Relaxed crystal structures

YRhGaSb3 (P4/nmm), relaxed in r2SCAN+rVV10:
{"group": "P4/nmm", "origin": 2, "cell": {"a": 4.242, "c": 15.863}, "sites": [["Y", "2c", 0.25, 0.25, 0.3224], ["Rh", "2a", 0.75, 0.25, 0], ["Ga", "2c", 0.25, 0.25, 0.9057], ["Sb", "2c", 0.25, 0.25, 0.1117], ["Sb", "2c", 0.25, 0.25, 0.5255], ["Sb", "2c", 0.25, 0.25, 0.7393]]}

YRhGaSb3 (Cmce), relaxed in r2SCAN+rVV10:
{"group": "Cmce", "cell": {"a": 29.902, "b": 6.097, "c": 6.091}, "sites": [["Rh", "8d", 0.046, 0, 0], ["Ga", "8f", 0, 0.1555, 0.3445], ["Sb", "16g", 0.1, 0.2504, 0.2496], ["Y", "8d", 0.3139, 0, 0], ["Sb", "8d", 0.2069, 0, 0]]}

YRhGaSb3 (Cmcm), relaxed in r2SCAN+rVV10:
{"group": "Cmcm", "cell": {"a": 4.142, "b": 12.647, "c": 10.125}, "sites": [["Y", "4c", 0, 0.803, 0.25], ["Rh", "4a", 0, 0, 0], ["Ga", "4c", 0, 0.4704, 0.25], ["Sb", "4c", 0, 0.1004, 0.25], ["Sb", "8f", 0, 0.3571, 0.0097]]}

YRhGaSb3 (P3m1), relaxed in r2SCAN+rVV10:
{"group": "P3m1", "cell": {"a": 4.272, "c": 111.388}, "sites": [["Sb", "1a", 0, 0, 0], ["Rh", "1b", "1/3", "2/3", 0.0103], ["Ga", "1c", "2/3", "1/3", 0.0173], ["Rh", "1a", 0, 0, 0.0255], ["Ga", "1b", "1/3", "2/3", 0.0331], ["Rh", "1c", "2/3", "1/3", 0.0407], ["Ga", "1a", 0, 0, 0.0484], ["Rh", "1b", "1/3", "2/3", 0.0559], ["Ga", "1c", "2/3", "1/3", 0.0636], ["Rh", "1a", 0, 0, 0.071], ["Ga", "1b", "1/3", "2/3", 0.0805], ["Rh", "1c", "2/3", "1/3", 0.0857], ["Ga", "1a", 0, 0, 0.0949], ["Ga", "1c", "2/3", "1/3", 0.1082], ["Rh", "1a", 0, 0, 0.1173], ["Ga", "1b", "1/3", "2/3", 0.1227], ["Rh", "1c", "2/3", "1/3", 0.132], ["Ga", "1a", 0, 0, 0.1395], ["Rh", "1b", "1/3", "2/3", 0.147], ["Ga", "1c", "2/3", "1/3", 0.1546], ["Rh", "1a", 0, 0, 0.1623], ["Ga", "1b", "1/3", "2/3", 0.1698], ["Rh", "1c", "2/3", "1/3", 0.1773], ["Ga", "1a", 0, 0, 0.1862], ["Rh", "1b", "1/3", "2/3", 0.1919], ["Sb", "1c", "2/3", "1/3", 0.2032], ["Sb", "1b", "1/3", "2/3", 0.228], ["Sb", "1a", 0, 0, 0.2421], ["Sb", "1c", "2/3", "1/3", 0.263], ["Sb", "1b", "1/3", "2/3", 0.2769], ["Sb", "1a", 0, 0, 0.2976], ["Sb", "1c", "2/3", "1/3", 0.3114], ["Sb", "1b", "1/3", "2/3", 0.3321], ["Sb", "1a", 0, 0, 0.3459], ["Sb", "1c", "2/3", "1/3", 0.3667], ["Sb", "1b", "1/3", "2/3", 0.3805], ["Sb", "1a", 0, 0, 0.4012], ["Sb", "1c", "2/3", "1/3", 0.415], ["Sb", "1b", "1/3", "2/3", 0.4357], ["Sb", "1a", 0, 0, 0.4495], ["Sb", "1c", "2/3", "1/3", 0.4702], ["Sb", "1b", "1/3", "2/3", 0.4841], ["Sb", "1a", 0, 0, 0.5047], ["Sb", "1c", "2/3", "1/3", 0.5187], ["Sb", "1b", "1/3", "2/3", 0.539], ["Sb", "1a", 0, 0, 0.5534], ["Sb", "1c", "2/3", "1/3", 0.5728], ["Sb", "1b", "1/3", "2/3", 0.5878], ["Sb", "1a", 0, 0, 0.6059], ["Y", "1c", "2/3", "1/3", 0.6232], ["Sb", "1b", "1/3", "2/3", 0.6395], ["Y", "1a", 0, 0, 0.6559], ["Sb", "1c", "2/3", "1/3", 0.6722], ["Y", "1b", "1/3", "2/3", 0.6886], ["Sb", "1a", 0, 0, 0.705], ["Y", "1c", "2/3", "1/3", 0.7213], ["Sb", "1b", "1/3", "2/3", 0.7377], ["Y", "1a", 0, 0, 0.754], ["Sb", "1c", "2/3", "1/3", 0.7704], ["Y", "1b", "1/3", "2/3", 0.7868], ["Sb", "1a", 0, 0, 0.8031], ["Y", "1c", "2/3", "1/3", 0.8195], ["Sb", "1b", "1/3", "2/3", 0.8359], ["Y", "1a", 0, 0, 0.8522], ["Sb", "1c", "2/3", "1/3", 0.8686], ["Y", "1b", "1/3", "2/3", 0.8849], ["Sb", "1a", 0, 0, 0.9013], ["Y", "1c", "2/3", "1/3", 0.9175], ["Sb", "1b", "1/3", "2/3", 0.934], ["Y", "1a", 0, 0, 0.95], ["Sb", "1c", "2/3", "1/3", 0.9667], ["Y", "1b", "1/3", "2/3", 0.9822]]}

YRhGaSb3 (P4mm), relaxed in r2SCAN+rVV10:
{"group": "P4mm", "cell": {"a": 4.324, "c": 91.508}, "sites": [["Sb", "2c", 0.5, 0, 0], ["Rh", "1a", 0, 0, 0.0195], ["Rh", "1b", 0.5, 0.5, 0.0194], ["Ga", "2c", 0.5, 0, 0.0353], ["Rh", "1a", 0, 0, 0.0518], ["Rh", "1b", 0.5, 0.5, 0.0517], ["Ga", "2c", 0.5, 0, 0.0676], ["Rh", "1a", 0, 0, 0.0838], ["Rh", "1b", 0.5, 0.5, 0.0837], ["Ga", "2c", 0.5, 0, 0.0998], ["Rh", "1a", 0, 0, 0.116], ["Rh", "1b", 0.5, 0.5, 0.1156], ["Ga", "2c", 0.5, 0, 0.132], ["Rh", "1a", 0, 0, 0.1487], ["Rh", "1b", 0.5, 0.5, 0.1472], ["Ga", "2c", 0.5, 0, 0.1643], ["Rh", "1a", 0, 0, 0.1824], ["Rh", "1b", 0.5, 0.5, 0.1785], ["Ga", "2c", 0.5, 0, 0.1964], ["Y", "1a", 0, 0, 0.2222], ["Sb", "1b", 0.5, 0.5, 0.2232], ["Y", "1b", 0.5, 0.5, 0.2566], ["Sb", "1a", 0, 0, 0.2563], ["Y", "1a", 0, 0, 0.29], ["Sb", "1b", 0.5, 0.5, 0.2904], ["Y", "1b", 0.5, 0.5, 0.3241], ["Sb", "1a", 0, 0, 0.3241], ["Y", "1a", 0, 0, 0.3579], ["Sb", "1b", 0.5, 0.5, 0.3581], ["Y", "1b", 0.5, 0.5, 0.3919], ["Sb", "1a", 0, 0, 0.3919], ["Y", "1a", 0, 0, 0.4258], ["Sb", "1b", 0.5, 0.5, 0.4258], ["Y", "1b", 0.5, 0.5, 0.4597], ["Sb", "1a", 0, 0, 0.4596], ["Y", "1a", 0, 0, 0.4935], ["Sb", "1b", 0.5, 0.5, 0.4936], ["Y", "1b", 0.5, 0.5, 0.5277], ["Sb", "1a", 0, 0, 0.5272], ["Y", "1a", 0, 0, 0.5608], ["Sb", "1b", 0.5, 0.5, 0.5618], ["Y", "1b", 0.5, 0.5, 0.5966], ["Sb", "1a", 0, 0, 0.5941], ["Sb", "2c", 0.5, 0, 0.6271], ["Sb", "2c", 0.5, 0, 0.6601], ["Sb", "2c", 0.5, 0, 0.6941], ["Sb", "2c", 0.5, 0, 0.7274], ["Sb", "2c", 0.5, 0, 0.7612], ["Sb", "2c", 0.5, 0, 0.7947], ["Sb", "2c", 0.5, 0, 0.8282], ["Sb", "2c", 0.5, 0, 0.8619], ["Sb", "2c", 0.5, 0, 0.8953], ["Sb", "2c", 0.5, 0, 0.9296], ["Sb", "2c", 0.5, 0, 0.9619]]}

YRhGaSb3 (P-3m1), relaxed in r2SCAN+rVV10:
{"group": "P-3m1", "cell": {"a": 4.271, "c": 110.768}, "sites": [["Ga", "2d", "1/3", "2/3", 0.0067], ["Rh", "2d", "2/3", "1/3", 0.0159], ["Ga", "2c", 0, 0, 0.0211], ["Rh", "2d", "1/3", "2/3", 0.0307], ["Ga", "2d", "2/3", "1/3", 0.0382], ["Rh", "2c", 0, 0, 0.0459], ["Ga", "2d", "1/3", "2/3", 0.0534], ["Rh", "2d", "2/3", "1/3", 0.0612], ["Ga", "2c", 0, 0, 0.0689], ["Rh", "2d", "1/3", "2/3", 0.0765], ["Ga", "2d", "2/3", "1/3", 0.0847], ["Rh", "2c", 0, 0, 0.0918], ["Sb", "2d", "1/3", "2/3", 0.1021], ["Y", "2c", 0, 0, 0.12], ["Sb", "2d", "2/3", "1/3", 0.1356], ["Y", "2d", "1/3", "2/3", 0.1524], ["Sb", "2c", 0, 0, 0.1685], ["Y", "2d", "2/3", "1/3", 0.1851], ["Sb", "2d", "1/3", "2/3", 0.2014], ["Y", "2c", 0, 0, 0.2178], ["Sb", "2d", "2/3", "1/3", 0.2343], ["Y", "2d", "1/3", "2/3", 0.2507], ["Sb", "2c", 0, 0, 0.2672], ["Y", "2d", "2/3", "1/3", 0.2836], ["Sb", "2d", "1/3", "2/3", 0.301], ["Sb", "2c", 0, 0, 0.3192], ["Sb", "2d", "2/3", "1/3", 0.3343], ["Sb", "2d", "1/3", "2/3", 0.3538], ["Sb", "2c", 0, 0, 0.3683], ["Sb", "2d", "2/3", "1/3", 0.3887], ["Sb", "2d", "1/3", "2/3", 0.4028], ["Sb", "2c", 0, 0, 0.4236], ["Sb", "2d", "2/3", "1/3", 0.4375], ["Sb", "2d", "1/3", "2/3", 0.4583], ["Sb", "2c", 0, 0, 0.4722], ["Sb", "2d", "2/3", "1/3", 0.4931]]}

YRhGaSb3 (P3m1), relaxed in r2SCAN+rVV10:
{"group": "P3m1", "cell": {"a": 4.279, "c": 120.186}, "sites": [["Sb", "1a", 0, 0, 0], ["Ga", "1c", "2/3", "1/3", 0.0139], ["Rh", "1a", 0, 0, 0.0221], ["Ga", "1b", "1/3", "2/3", 0.028], ["Rh", "1c", "2/3", "1/3", 0.036], ["Ga", "1a", 0, 0, 0.0428], ["Rh", "1b", "1/3", "2/3", 0.0501], ["Ga", "1c", "2/3", "1/3", 0.057], ["Rh", "1a", 0, 0, 0.0642], ["Ga", "1b", "1/3", "2/3", 0.0713], ["Rh", "1c", "2/3", "1/3", 0.0784], ["Ga", "1a", 0, 0, 0.0855], ["Rh", "1b", "1/3", "2/3", 0.0926], ["Ga", "1c", "2/3", "1/3", 0.0997], ["Rh", "1a", 0, 0, 0.1068], ["Ga", "1b", "1/3", "2/3", 0.114], ["Rh", "1c", "2/3", "1/3", 0.1211], ["Ga", "1a", 0, 0, 0.1282], ["Rh", "1b", "1/3", "2/3", 0.1353], ["Ga", "1c", "2/3", "1/3", 0.1424], ["Rh", "1a", 0, 0, 0.1494], ["Ga", "1b", "1/3", "2/3", 0.1567], ["Rh", "1c", "2/3", "1/3", 0.1635], ["Ga", "1a", 0, 0, 0.1708], ["Rh", "1b", "1/3", "2/3", 0.1776], ["Ga", "1c", "2/3", "1/3", 0.1859], ["Rh", "1a", 0, 0, 0.1912], ["Sb", "1b", "1/3", "2/3", 0.2015], ["Sb", "1c", "2/3", "1/3", 0.2243], ["Sb", "1b", "1/3", "2/3", 0.2372], ["Sb", "1a", 0, 0, 0.2565], ["Sb", "1c", "2/3", "1/3", 0.2692], ["Sb", "1b", "1/3", "2/3", 0.2884], ["Sb", "1a", 0, 0, 0.3012], ["Sb", "1c", "2/3", "1/3", 0.3204], ["Sb", "1b", "1/3", "2/3", 0.3331], ["Sb", "1a", 0, 0, 0.3523], ["Sb", "1c", "2/3", "1/3", 0.365], ["Sb", "1b", "1/3", "2/3", 0.3842], ["Sb", "1a", 0, 0, 0.397], ["Sb", "1c", "2/3", "1/3", 0.4161], ["Sb", "1b", "1/3", "2/3", 0.4289], ["Sb", "1a", 0, 0, 0.448], ["Sb", "1c", "2/3", "1/3", 0.4608], ["Sb", "1b", "1/3", "2/3", 0.4798], ["Sb", "1a", 0, 0, 0.4927], ["Sb", "1c", "2/3", "1/3", 0.5118], ["Sb", "1b", "1/3", "2/3", 0.5247], ["Sb", "1a", 0, 0, 0.5435], ["Sb", "1c", "2/3", "1/3", 0.5568], ["Sb", "1b", "1/3", "2/3", 0.5747], ["Sb", "1a", 0, 0, 0.5886], ["Sb", "1c", "2/3", "1/3", 0.6054], ["Y", "1b", "1/3", "2/3", 0.6214], ["Sb", "1a", 0, 0, 0.6364], ["Y", "1c", "2/3", "1/3", 0.6517], ["Sb", "1b", "1/3", "2/3", 0.6668], ["Y", "1a", 0, 0, 0.6819], ["Sb", "1c", "2/3", "1/3", 0.697], ["Y", "1b", "1/3", "2/3", 0.7122], ["Sb", "1a", 0, 0, 0.7273], ["Y", "1c", "2/3", "1/3", 0.7424], ["Sb", "1b", "1/3", "2/3", 0.7576], ["Y", "1a", 0, 0, 0.7727], ["Sb", "1c", "2/3", "1/3", 0.7879], ["Y", "1b", "1/3", "2/3", 0.803], ["Sb", "1a", 0, 0, 0.8182], ["Y", "1c", "2/3", "1/3", 0.8333], ["Sb", "1b", "1/3", "2/3", 0.8485], ["Y", "1a", 0, 0, 0.8636], ["Sb", "1c", "2/3", "1/3", 0.8787], ["Y", "1b", "1/3", "2/3", 0.8938], ["Sb", "1a", 0, 0, 0.909], ["Y", "1c", "2/3", "1/3", 0.924], ["Sb", "1b", "1/3", "2/3", 0.9393], ["Y", "1a", 0, 0, 0.9542], ["Sb", "1c", "2/3", "1/3", 0.9696], ["Y", "1b", "1/3", "2/3", 0.9843]]}

YRhGaSb3 (C2/m), relaxed in r2SCAN+rVV10:
{"group": "C2/m", "cell": {"a": 6.122, "b": 29.621, "c": 6.129, "beta": 89.85}, "sites": [["Rh", "4g", 0, 0.0487, 0], ["Rh", "4h", 0, 0.4512, 0.5], ["Sb", "4i", 0.163, 0, 0.3371], ["Sb", "4i", 0.3374, 0, 0.8372], ["Ga", "8j", 0.2488, 0.1028, 0.2514], ["Sb", "8j", 0.7497, 0.1064, 0.2489], ["Y", "4g", 0, 0.3117, 0], ["Y", "4h", 0, 0.1893, 0.5], ["Sb", "4g", 0, 0.2041, 0], ["Sb", "4h", 0, 0.296, 0.5]]}

RhGaSb2 (Cmce), no spin, relaxed in r2SCAN+rVV10:
{"group": "Cmce", "cell": {"a": 16.513, "b": 6.276, "c": 6.293}, "sites": [["Rh", "8d", 0.0841, 0, 0], ["Ga", "8f", 0, 0.154, 0.3455], ["Sb", "16g", 0.1621, 0.3349, 0.1697]]}

YRhGaSb3 (I4/mmm), relaxed in r2SCAN+rVV10:
{"group": "I4/mmm", "cell": {"a": 4.283, "c": 30.067}, "sites": [["Y", "4e", 0, 0, 0.1668], ["Rh", "4c", 0, 0.5, 0], ["Ga", "4e", 0, 0, 0.4502], ["Sb", "4d", 0, 0.5, 0.25], ["Sb", "4e", 0, 0, 0.0578], ["Sb", "4e", 0, 0, 0.3639]]}
